Relaxed point defects in NbSi (Cmcm)

Each is one defect in a periodic cell, named by the atoms that it adds and removes. Nearby atoms may have rearranged, and its site needn't be the most stable one. Unless it was free, the lattice is the bulk crystal's, which may come from another functional.

Cu in place of one Nb atom (CuNb23Si24), relaxed in r2SCAN:
48
Lattice="0 9.4079 0 5.2664 -4.7039 -7.4319 -5.2664 4.7039 -7.4319" pbc="T T T"
Cu 0.401 1.684 -13.933
Si 0.01 3.989 -13.933
Si 1.679 0.78 -12.073
Nb -1.742 3.378 -12.073
Si 0.004 5.475 -12.06
Nb -0.005 8.083 -12.098
Si -1.653 10.202 -12.13
Nb 1.755 3.389 -12.036
Si -1.761 8.679 -10.25
Si 1.762 -0.751 -10.223
Si -0.013 3.953 -10.219
Nb -1.763 6.031 -10.188
Nb 1.755 6.024 -10.165
Nb 0.001 1.334 -10.099
Nb 3.525 -1.326 -8.361
Nb -1.776 3.346 -8.371
Nb 1.748 3.332 -8.388
Si -3.588 5.484 -8.361
Nb -0.01 8.049 -8.414
Nb -3.511 8.093 -8.398
Si -1.784 10.126 -8.352
Si 1.779 0.707 -8.34
Si -0.012 5.424 -8.348
Si 3.613 5.498 -8.304
Si 1.742 -0.801 -6.501
Nb -0.003 1.299 -6.501
Nb 3.497 1.353 -6.501
Si -0.007 3.914 -6.501
Si -3.525 3.981 -6.501
Si 3.495 3.964 -6.501
Nb -1.753 6.022 -6.501
Nb 1.72 6.002 -6.501
Si -1.754 8.63 -6.501
Nb -3.5 10.766 -6.501
Si 1.779 0.707 -4.662
Si -0.012 5.424 -4.654
Si -1.784 10.126 -4.65
Nb -1.776 3.346 -4.632
Nb 1.748 3.332 -4.614
Nb -0.01 8.049 -4.589
Nb 0.001 1.334 -2.903
Si 1.762 -0.751 -2.779
Si -0.014 3.953 -2.783
Nb -1.763 6.031 -2.814
Nb 1.755 6.024 -2.837
Si -1.761 8.679 -2.752
Si 0.004 5.475 -0.942
Nb -0.006 8.084 -0.904

Cu in place of one Si atom (CuNb24Si23), relaxed in r2SCAN:
48
Lattice="0 9.4079 0 5.2664 -4.7039 -7.4319 -5.2664 4.7039 -7.4319" pbc="T T T"
Nb 0.005 1.327 -13.933
Cu 0.004 3.97 -13.933
Si 1.771 0.745 -12.063
Nb 1.786 3.35 -12.052
Nb -1.776 3.35 -12.05
Si 0.005 5.421 -12.149
Nb 0.005 8.069 -12.079
Si -1.761 10.153 -12.064
Si 1.749 -0.75 -10.21
Nb 0.006 1.347 -10.213
Si 0.006 3.966 -10.247
Nb -1.744 6.041 -10.246
Nb 1.755 6.04 -10.244
Si -1.739 8.658 -10.209
Nb 3.491 -1.354 -8.383
Si 1.749 0.749 -8.356
Nb -1.746 3.374 -8.368
Nb 1.756 3.373 -8.367
Si -3.496 5.449 -8.371
Si 3.508 5.448 -8.371
Si 0.005 5.451 -8.373
Nb -3.48 8.055 -8.383
Si -1.738 10.158 -8.356
Nb 0.005 8.074 -8.337
Si 1.797 -0.748 -6.501
Nb 0.005 1.349 -6.501
Nb 3.458 1.393 -6.502
Si -3.496 3.982 -6.501
Si 0.005 3.975 -6.501
Si 3.507 3.982 -6.501
Nb -1.75 6.049 -6.501
Nb 1.762 6.048 -6.503
Si -1.787 8.66 -6.501
Nb -3.449 10.8 -6.501
Nb 0.005 8.075 -4.665
Si 1.749 0.75 -4.646
Nb -1.746 3.374 -4.635
Nb 1.756 3.374 -4.634
Si 0.006 5.451 -4.629
Si -1.739 10.157 -4.646
Si 1.749 -0.75 -2.793
Nb 0.005 1.347 -2.789
Si 0.005 3.967 -2.755
Nb -1.745 6.04 -2.756
Nb 1.755 6.041 -2.756
Si -1.739 8.657 -2.793
Si 0.004 5.421 -0.853
Nb 0.006 8.069 -0.924

Sb in place of one Nb atom (Nb23SbSi24), relaxed in r2SCAN:
48
Lattice="0 9.4079 0 5.2664 -4.7039 -7.4319 -5.2664 4.7039 -7.4319" pbc="T T T"
Sb 0.005 1.806 -13.933
Si 0.005 4.289 -13.933
Si 1.735 0.757 -12.068
Nb -1.713 3.385 -12.112
Nb 1.724 3.385 -12.112
Nb 0.005 8.124 -12.099
Si -1.725 10.165 -12.068
Si 0.005 5.561 -12.014
Si 1.781 -0.767 -10.222
Si 0.005 3.938 -10.25
Nb -1.752 6.02 -10.176
Nb 1.762 6.019 -10.177
Si -1.77 8.641 -10.222
Nb 0.005 1.31 -10.084
Nb -1.729 3.313 -8.404
Nb 1.739 3.313 -8.406
Si 0.005 5.392 -8.365
Si -3.532 5.461 -8.366
Si 3.542 5.461 -8.367
Nb 0.005 8.024 -8.41
Nb 3.553 -1.319 -8.322
Si 1.782 0.701 -8.343
Nb -3.543 8.089 -8.322
Si -1.772 10.109 -8.342
Si 1.738 -0.806 -6.501
Nb 0.005 1.281 -6.501
Nb 3.463 1.394 -6.501
Si 0.006 3.886 -6.501
Si -3.456 3.964 -6.501
Si 3.466 3.964 -6.501
Nb -1.667 5.985 -6.501
Nb 1.677 5.985 -6.501
Si -1.728 8.602 -6.501
Nb -3.452 10.802 -6.501
Si 1.783 0.701 -4.66
Si -1.772 10.109 -4.66
Nb -1.729 3.313 -4.597
Nb 1.739 3.312 -4.596
Si 0.005 5.392 -4.637
Nb 0.005 8.024 -4.592
Nb 0.005 1.31 -2.918
Si 1.781 -0.767 -2.78
Si 0.005 3.938 -2.752
Nb -1.752 6.019 -2.825
Nb 1.762 6.019 -2.826
Si -1.77 8.641 -2.78
Si 0.005 5.561 -0.989
Nb 0.005 8.123 -0.903

Sb in place of one Si atom (Nb24SbSi23), relaxed in r2SCAN:
48
Lattice="0 9.4079 0 5.2664 -4.7039 -7.4319 -5.2664 4.7039 -7.4319" pbc="T T T"
Nb 0 1.162 -13.935
Sb 0 3.8 -13.935
Si 1.762 0.756 -12.096
Nb 0 8.073 -12.059
Si -1.762 10.164 -12.096
Si 0 5.511 -12.01
Nb -1.82 3.372 -11.887
Nb 1.82 3.372 -11.887
Si 1.703 -0.707 -10.249
Nb 0 1.36 -10.219
Si 0 3.993 -10.195
Nb -1.772 6.065 -10.206
Nb 1.772 6.065 -10.206
Si -1.703 8.701 -10.249
Nb 3.446 -1.332 -8.551
Nb -3.446 8.076 -8.551
Si 1.747 0.745 -8.356
Nb -1.755 3.369 -8.426
Nb 1.755 3.369 -8.426
Nb 0 8.09 -8.384
Si -1.747 10.153 -8.356
Si -3.504 5.46 -8.342
Si 0 5.462 -8.341
Si 3.504 5.46 -8.342
Si 1.797 -0.783 -6.503
Nb 0 1.323 -6.503
Nb 3.496 1.32 -6.503
Si -3.465 3.906 -6.503
Si 0 3.928 -6.503
Si 3.465 3.906 -6.503
Nb -1.758 6.025 -6.503
Nb 1.758 6.025 -6.503
Si -1.797 8.625 -6.503
Nb -3.496 10.728 -6.503
Si 0 5.462 -4.665
Si 1.747 0.745 -4.649
Nb -1.755 3.369 -4.58
Nb 1.755 3.369 -4.58
Nb 0 8.09 -4.622
Si -1.747 10.153 -4.649
Si 1.703 -0.707 -2.757
Nb 0 1.36 -2.787
Si 0 3.993 -2.811
Nb -1.772 6.065 -2.8
Nb 1.772 6.065 -2.8
Si -1.703 8.701 -2.757
Si 0 5.511 -0.996
Nb 0 8.073 -0.947

Ag in place of one Nb atom (AgNb23Si24), relaxed in r2SCAN:
48
Lattice="0 9.4079 0 5.2664 -4.7039 -7.4319 -5.2664 4.7039 -7.4319" pbc="T T T"
Ag 0.005 1.58 -13.933
Si 0.006 4.045 -13.933
Si 1.733 0.774 -12.074
Si 0.005 5.499 -12.065
Nb 0.005 8.106 -12.113
Si -1.723 10.182 -12.074
Nb -1.751 3.391 -12.047
Nb 1.762 3.391 -12.046
Si 1.758 -0.744 -10.227
Si 0.005 3.954 -10.237
Nb -1.745 6.03 -10.197
Nb 1.755 6.029 -10.196
Si -1.747 8.664 -10.227
Nb 0.006 1.332 -10.113
Nb 3.515 -1.313 -8.388
Nb -1.748 3.338 -8.407
Nb 1.758 3.338 -8.408
Si 0.005 5.418 -8.36
Si -3.533 5.477 -8.36
Si 3.544 5.478 -8.36
Nb -3.505 8.094 -8.388
Nb 0.005 8.051 -8.401
Si 1.779 0.715 -8.344
Si -1.768 10.123 -8.344
Si 1.76 -0.791 -6.501
Nb 0.005 1.303 -6.502
Nb 3.493 1.364 -6.501
Si 0.006 3.913 -6.501
Si -3.461 3.962 -6.501
Si 3.471 3.962 -6.501
Nb -1.707 6.012 -6.501
Nb 1.717 6.012 -6.501
Si -1.751 8.616 -6.501
Nb -3.483 10.771 -6.502
Si 1.779 0.715 -4.659
Si -1.768 10.123 -4.658
Nb -1.748 3.338 -4.595
Nb 1.758 3.338 -4.594
Si 0.005 5.419 -4.642
Nb 0.005 8.051 -4.601
Nb 0.006 1.332 -2.889
Si 1.759 -0.744 -2.775
Si 0.005 3.954 -2.765
Nb -1.745 6.03 -2.804
Nb 1.755 6.029 -2.805
Si -1.748 8.664 -2.775
Si 0.005 5.498 -0.937
Nb 0.005 8.106 -0.89

Ag in place of one Si atom (AgNb24Si23), relaxed in r2SCAN:
48
Lattice="0 9.4079 0 5.2664 -4.7039 -7.4319 -5.2664 4.7039 -7.4319" pbc="T T T"
Nb 0 1.214 -13.935
Ag 0 3.88 -13.935
Si 1.768 0.745 -12.077
Si 0 5.459 -12.106
Nb 0 8.069 -12.088
Si -1.768 10.153 -12.077
Nb -1.826 3.343 -11.949
Nb 1.826 3.343 -11.949
Si 1.708 -0.732 -10.231
Nb 0 1.36 -10.217
Si 0 3.98 -10.235
Nb -1.761 6.05 -10.235
Nb 1.761 6.05 -10.235
Si -1.708 8.675 -10.231
Nb 3.441 -1.361 -8.489
Nb -3.441 8.047 -8.489
Si 1.739 0.743 -8.357
Nb -1.75 3.369 -8.398
Nb 1.75 3.369 -8.398
Si -3.499 5.449 -8.361
Si 3.499 5.449 -8.361
Si 0 5.452 -8.364
Si -1.739 10.15 -8.357
Nb 0 8.079 -8.338
Si 1.823 -0.766 -6.503
Nb 0 1.342 -6.503
Nb 3.439 1.4 -6.503
Si -3.469 3.959 -6.503
Si 0 3.958 -6.503
Si 3.469 3.959 -6.503
Nb -1.752 6.04 -6.503
Nb 1.752 6.04 -6.503
Si -1.823 8.642 -6.503
Nb -3.439 10.807 -6.503
Nb 0 8.079 -4.668
Si 1.739 0.743 -4.649
Nb -1.75 3.369 -4.608
Nb 1.75 3.369 -4.608
Si 0 5.452 -4.642
Si -1.739 10.15 -4.649
Si 1.708 -0.732 -2.775
Nb 0 1.36 -2.789
Si 0 3.98 -2.771
Nb -1.761 6.05 -2.771
Nb 1.761 6.05 -2.771
Si -1.708 8.675 -2.775
Si 0 5.459 -0.9
Nb 0 8.069 -0.917

Zn in place of one Nb atom (Nb23Si24Zn), relaxed in r2SCAN:
48
Lattice="0 9.4079 0 5.2664 -4.7039 -7.4319 -5.2664 4.7039 -7.4319" pbc="T T T"
Zn 0.002 1.702 -13.931
Si 0.006 4.089 -13.933
Si 1.689 0.781 -12.088
Nb -1.726 3.379 -12.096
Nb 1.737 3.379 -12.096
Nb 0.006 8.102 -12.107
Si -1.679 10.189 -12.088
Si 0.005 5.503 -12.043
Si 1.776 -0.754 -10.227
Si 0.005 3.941 -10.228
Nb -1.754 6.023 -10.171
Nb 1.765 6.023 -10.171
Si -1.765 8.654 -10.227
Nb 0.006 1.327 -10.091
Nb -1.756 3.336 -8.369
Nb 1.766 3.335 -8.37
Si 0.005 5.413 -8.353
Nb 0.005 8.039 -8.405
Nb 3.54 -1.325 -8.338
Si 1.789 0.709 -8.346
Si -3.579 5.485 -8.346
Si 3.589 5.484 -8.346
Nb -3.529 8.083 -8.338
Si -1.778 10.118 -8.346
Si 1.745 -0.791 -6.501
Nb 0.006 1.293 -6.501
Nb 3.496 1.37 -6.502
Si 0.006 3.91 -6.501
Si -3.501 3.978 -6.501
Si 3.511 3.977 -6.501
Nb -1.715 6.007 -6.502
Nb 1.726 6.007 -6.502
Si -1.735 8.617 -6.501
Nb -3.486 10.778 -6.502
Si 1.79 0.71 -4.657
Si -1.779 10.118 -4.657
Nb -1.756 3.336 -4.633
Nb 1.766 3.336 -4.632
Si 0.005 5.413 -4.649
Nb 0.005 8.039 -4.597
Nb 0.006 1.327 -2.911
Si 1.776 -0.754 -2.775
Si 0.005 3.941 -2.774
Nb -1.754 6.023 -2.829
Nb 1.764 6.023 -2.83
Si -1.765 8.654 -2.775
Si 0.005 5.502 -0.959
Nb 0.005 8.101 -0.895

Zn in place of one Si atom (Nb24Si23Zn), relaxed in r2SCAN:
48
Lattice="0 9.4079 0 5.2664 -4.7039 -7.4319 -5.2664 4.7039 -7.4319" pbc="T T T"
Nb 0 1.272 -13.935
Zn 0 3.894 -13.935
Si 1.765 0.745 -12.073
Si 0 5.434 -12.122
Nb 0 8.067 -12.079
Si -1.765 10.153 -12.073
Nb -1.79 3.355 -12.016
Nb 1.79 3.355 -12.016
Si 1.733 -0.741 -10.219
Nb 0 1.347 -10.219
Si 0 3.973 -10.237
Nb -1.754 6.045 -10.238
Nb 1.754 6.045 -10.238
Si -1.733 8.667 -10.219
Nb 3.477 -1.349 -8.422
Si 1.747 0.748 -8.358
Nb -1.751 3.372 -8.382
Nb 1.751 3.372 -8.382
Si -3.502 5.449 -8.365
Si 3.502 5.449 -8.365
Si 0 5.453 -8.367
Nb -3.477 8.059 -8.422
Si -1.747 10.156 -8.358
Nb 0 8.078 -8.342
Si 1.797 -0.753 -6.503
Nb 0 1.343 -6.503
Nb 3.471 1.377 -6.503
Si -3.491 3.963 -6.503
Si 0 3.964 -6.503
Si 3.491 3.963 -6.503
Nb -1.756 6.041 -6.503
Nb 1.756 6.041 -6.503
Si -1.797 8.655 -6.503
Nb -3.471 10.785 -6.503
Nb 0 8.078 -4.664
Si 1.747 0.748 -4.648
Nb -1.751 3.372 -4.624
Nb 1.751 3.372 -4.624
Si 0 5.453 -4.639
Si -1.747 10.156 -4.648
Si 1.733 -0.741 -2.787
Nb 0 1.347 -2.787
Si 0 3.973 -2.769
Nb -1.754 6.045 -2.768
Nb 1.754 6.045 -2.768
Si -1.733 8.667 -2.787
Si 0 5.434 -0.884
Nb 0 8.067 -0.927

V in place of one Nb atom (Nb23Si24V, net moment 1.4 μB), relaxed in r2SCAN:
48
Lattice="0 9.4079 0 5.2664 -4.7039 -7.4319 -5.2664 4.7039 -7.4319" pbc="T T T"
V 0 1.277 -13.935
Si 0 3.878 -13.935
Si 1.695 0.773 -12.092
Nb -1.751 3.373 -12.068
Nb 1.751 3.373 -12.068
Si 0 5.442 -12.086
Nb 0 8.074 -12.055
Si -1.695 10.181 -12.092
Si 1.764 -0.733 -10.223
Si 0 3.959 -10.212
Nb -1.757 6.038 -10.214
Nb 1.757 6.038 -10.214
Si -1.764 8.675 -10.223
Nb 0 1.34 -10.148
Nb 3.516 -1.331 -8.37
Nb -1.77 3.373 -8.355
Nb 1.77 3.373 -8.355
Si 0 5.452 -8.355
Nb -3.516 8.077 -8.37
Nb 0 8.073 -8.389
Si 1.772 0.742 -8.349
Si -3.572 5.477 -8.346
Si 3.572 5.477 -8.346
Si -1.772 10.15 -8.349
Si 1.751 -0.767 -6.503
Nb 0 1.328 -6.503
Nb 3.516 1.342 -6.503
Si -3.549 3.976 -6.503
Si 0 3.95 -6.503
Si 3.549 3.976 -6.503
Nb -1.764 6.024 -6.503
Nb 1.764 6.024 -6.503
Si -1.751 8.641 -6.503
Nb -3.516 10.75 -6.503
Si 1.772 0.742 -4.657
Nb -1.77 3.373 -4.651
Nb 1.77 3.373 -4.651
Si 0 5.452 -4.651
Si -1.772 10.15 -4.657
Nb 0 8.073 -4.617
Nb 0 1.34 -2.858
Si 1.764 -0.733 -2.783
Si 0 3.959 -2.794
Nb -1.757 6.038 -2.792
Nb 1.757 6.038 -2.792
Si -1.764 8.675 -2.783
Nb 0 8.074 -0.951
Si 0 5.442 -0.92

V in place of one Si atom (Nb24Si23V), relaxed in r2SCAN:
48
Lattice="0 9.4079 0 5.2664 -4.7039 -7.4319 -5.2664 4.7039 -7.4319" pbc="T T T"
Nb 0.006 1.314 -13.933
V 0.009 3.881 -13.933
Si 1.764 0.751 -12.06
Nb -1.74 3.378 -12.083
Nb 1.752 3.377 -12.079
Si 0.006 5.459 -12.095
Nb 0.005 8.079 -12.089
Si -1.754 10.16 -12.06
Si 1.763 -0.764 -10.211
Nb 0.005 1.337 -10.21
Si 0.004 3.948 -10.206
Nb -1.745 6.026 -10.23
Nb 1.755 6.026 -10.231
Si -1.751 8.644 -10.212
Nb 3.526 -1.327 -8.352
Si 1.761 0.752 -8.357
Si -3.503 5.455 -8.374
Si 0.005 5.464 -8.36
Si 3.512 5.455 -8.374
Nb -3.514 8.081 -8.356
Si -1.751 10.16 -8.358
Nb -1.749 3.369 -8.327
Nb 1.759 3.369 -8.329
Nb 0.005 8.086 -8.326
Si 1.795 -0.738 -6.501
Nb 0.004 1.345 -6.501
Nb 3.497 1.379 -6.501
Si -3.503 3.984 -6.501
Si 0.006 3.98 -6.501
Si 3.512 3.983 -6.501
Nb -1.75 6.051 -6.501
Nb 1.76 6.051 -6.501
Si -1.786 8.67 -6.501
Nb -3.486 10.789 -6.501
Nb -1.749 3.369 -4.674
Nb 1.758 3.369 -4.672
Nb 0.005 8.086 -4.676
Si 1.761 0.752 -4.645
Si 0.005 5.465 -4.642
Si -1.751 10.16 -4.644
Si 1.763 -0.765 -2.791
Nb 0.005 1.336 -2.792
Si 0.004 3.948 -2.796
Nb -1.746 6.026 -2.773
Nb 1.755 6.026 -2.771
Si -1.752 8.644 -2.79
Si 0.005 5.459 -0.907
Nb 0.005 8.08 -0.913

Ta in place of one Nb atom (Nb23Si24Ta), relaxed in r2SCAN:
48
Lattice="0 9.4079 0 5.2664 -4.7039 -7.4319 -5.2664 4.7039 -7.4319" pbc="T T T"
Ta 0 1.345 -13.935
Si 0 3.969 -13.935
Si 1.754 0.748 -12.075
Nb -1.748 3.367 -12.095
Nb 1.748 3.367 -12.095
Si 0 5.458 -12.072
Nb 0 8.086 -12.096
Si -1.754 10.156 -12.075
Si 1.755 -0.755 -10.217
Nb 0 1.329 -10.211
Si 0 3.951 -10.221
Nb -1.758 6.032 -10.215
Nb 1.758 6.032 -10.215
Si -1.755 8.653 -10.217
Si 1.757 0.747 -8.362
Nb -1.757 3.374 -8.352
Nb 1.757 3.374 -8.352
Si -3.512 5.452 -8.363
Si 0 5.45 -8.363
Si 3.512 5.452 -8.363
Si -1.757 10.155 -8.362
Nb 3.519 -1.337 -8.343
Nb -3.519 8.071 -8.343
Nb 0 8.073 -8.349
Si 1.755 -0.745 -6.503
Nb 0 1.33 -6.503
Nb 3.51 1.334 -6.503
Si -3.508 3.962 -6.503
Si 0 3.957 -6.503
Si 3.508 3.962 -6.503
Nb -1.754 6.037 -6.503
Nb 1.754 6.037 -6.503
Si -1.755 8.663 -6.503
Nb -3.51 10.742 -6.503
Nb -1.757 3.374 -4.654
Nb 1.757 3.374 -4.654
Nb 0 8.073 -4.657
Si 1.757 0.747 -4.644
Si 0 5.45 -4.643
Si -1.757 10.155 -4.644
Si 1.755 -0.755 -2.789
Nb 0 1.329 -2.795
Si 0 3.951 -2.785
Nb -1.758 6.032 -2.791
Nb 1.758 6.032 -2.791
Si -1.755 8.653 -2.789
Si 0 5.458 -0.934
Nb 0 8.086 -0.91

Ta in place of one Si atom (Nb24Si23Ta), relaxed in r2SCAN:
48
Lattice="0 9.4079 0 5.2664 -4.7039 -7.4319 -5.2664 4.7039 -7.4319" pbc="T T T"
Nb -0.024 1.212 -13.933
Ta 0.264 3.794 -13.933
Nb -1.742 3.386 -12.06
Si 0.024 5.482 -12.062
Nb 0.011 8.08 -12.115
Si -1.764 10.171 -12.08
Si 1.766 0.742 -12.049
Nb 1.81 3.363 -11.833
Si -1.676 8.671 -10.263
Si 1.734 -0.755 -10.193
Nb 0.009 1.348 -10.206
Si -0.027 3.977 -10.176
Nb -1.747 6.033 -10.247
Nb 1.762 6.047 -10.184
Nb -3.456 8.066 -8.601
Nb 3.524 -1.317 -8.374
Nb -1.757 3.371 -8.368
Nb 1.751 3.369 -8.375
Si -3.5 5.446 -8.385
Si 3.502 5.467 -8.355
Si -1.761 10.158 -8.373
Si 1.752 0.756 -8.341
Si -0.013 5.476 -8.34
Nb -0.029 8.101 -8.297
Si 1.791 -0.751 -6.501
Nb -0.028 1.329 -6.501
Nb 3.51 1.358 -6.501
Si -3.468 3.981 -6.501
Si 0.006 3.958 -6.501
Si 3.458 3.951 -6.501
Nb -1.776 6.046 -6.501
Nb 1.746 6.045 -6.501
Si -1.943 8.633 -6.501
Nb -3.493 10.821 -6.501
Si 1.752 0.756 -4.661
Si -0.013 5.476 -4.662
Nb -0.029 8.101 -4.705
Nb -1.757 3.371 -4.635
Nb 1.751 3.369 -4.627
Si -1.761 10.158 -4.629
Si 1.734 -0.755 -2.809
Nb 0.009 1.348 -2.795
Si -0.027 3.977 -2.827
Nb -1.747 6.033 -2.754
Nb 1.762 6.047 -2.818
Si -1.676 8.671 -2.739
Si 0.024 5.482 -0.941
Nb 0.011 8.08 -0.887
